Relaxed structures: Al0.8125Ga0.1875N/GaN on GaN(0001)

Each layer is strained to the substrate's lattice, and an alloy is one quasirandom cell.

A superlattice of the two layers (Al21Ga27N48), relaxed in r2SCAN:
96
Lattice="6.364 0 0 -3.182 5.5114 0 0 0 30.4145" pbc="T T T"
N -0.001 1.837 0.67
N 3.182 1.837 0.667
N -1.591 4.592 0.67
N 1.59 4.592 0.671
Al 1.592 0.919 1.222
Al 4.771 0.918 1.224
Al 0 3.674 1.227
Al 3.181 3.672 1.224
N 1.593 0.919 3.112
N 4.77 0.919 3.117
N -0.001 3.674 3.121
N 3.181 3.671 3.117
Al 0.001 1.834 3.679
Al 3.18 1.836 3.689
Al -1.594 4.595 3.679
Al 1.592 4.593 3.683
N 0.001 1.796 5.567
N 3.179 1.835 5.591
N -1.626 4.614 5.567
N 1.623 4.611 5.574
Al 1.588 0.917 6.161
Al 4.774 0.92 6.152
Ga -0.004 3.672 6.166
Al 3.184 3.675 6.152
N 4.809 0.94 8.045
N 3.218 3.695 8.045
N 1.555 0.898 8.064
N -0.035 3.654 8.123
Al 0.002 1.831 8.671
Ga 3.182 1.837 8.663
Al -1.596 4.597 8.671
Ga 1.598 4.597 8.673
N 0 1.833 10.572
N 3.183 1.837 10.623
N -1.594 4.595 10.572
N 1.594 4.595 10.63
Al -0.005 3.671 11.15
Al 1.586 0.916 11.157
Al 4.779 0.922 11.167
Al 3.188 3.677 11.167
N 1.589 0.917 13.05
N -0.003 3.673 13.046
N 4.776 0.921 13.056
N 3.186 3.676 13.056
Al 0.001 1.838 13.618
Al 3.182 1.837 13.614
Al -1.59 4.593 13.618
Al 1.591 4.593 13.611
N 0.001 1.838 15.51
N 3.182 1.837 15.507
N -1.59 4.593 15.51
N 1.591 4.593 15.506
Ga 4.773 0.918 16.148
Ga 3.182 3.674 16.148
Ga 1.592 0.919 16.151
Ga 0.001 3.675 16.151
N 1.591 0.919 18.114
N 4.773 0.919 18.112
N 0 3.675 18.114
N 3.182 3.675 18.112
Ga 0 1.837 18.742
Ga 3.183 1.837 18.742
Ga -1.591 4.593 18.742
Ga 1.592 4.593 18.742
N 0 1.837 20.706
N 3.182 1.837 20.706
N -1.591 4.593 20.706
N 1.591 4.593 20.706
Ga 1.591 0.919 21.336
Ga 4.773 0.919 21.336
Ga 0 3.674 21.336
Ga 3.182 3.674 21.336
N 1.591 0.919 23.3
N 4.773 0.919 23.3
N 0 3.674 23.3
N 3.182 3.674 23.3
Ga 0 1.837 23.929
Ga 3.182 1.837 23.929
Ga -1.591 4.593 23.929
Ga 1.591 4.593 23.929
N 0 1.837 25.893
N 3.182 1.837 25.893
N -1.591 4.593 25.893
N 1.591 4.593 25.893
Ga 1.591 0.918 26.522
Ga 4.773 0.919 26.522
Ga 0 3.674 26.522
Ga 3.182 3.674 26.522
N 1.591 0.918 28.485
N 4.773 0.918 28.485
N 0 3.674 28.485
N 3.181 3.674 28.485
Ga 0 1.837 29.118
Ga 3.182 1.837 29.115
Ga -1.591 4.592 29.118
Ga 1.591 4.593 29.117
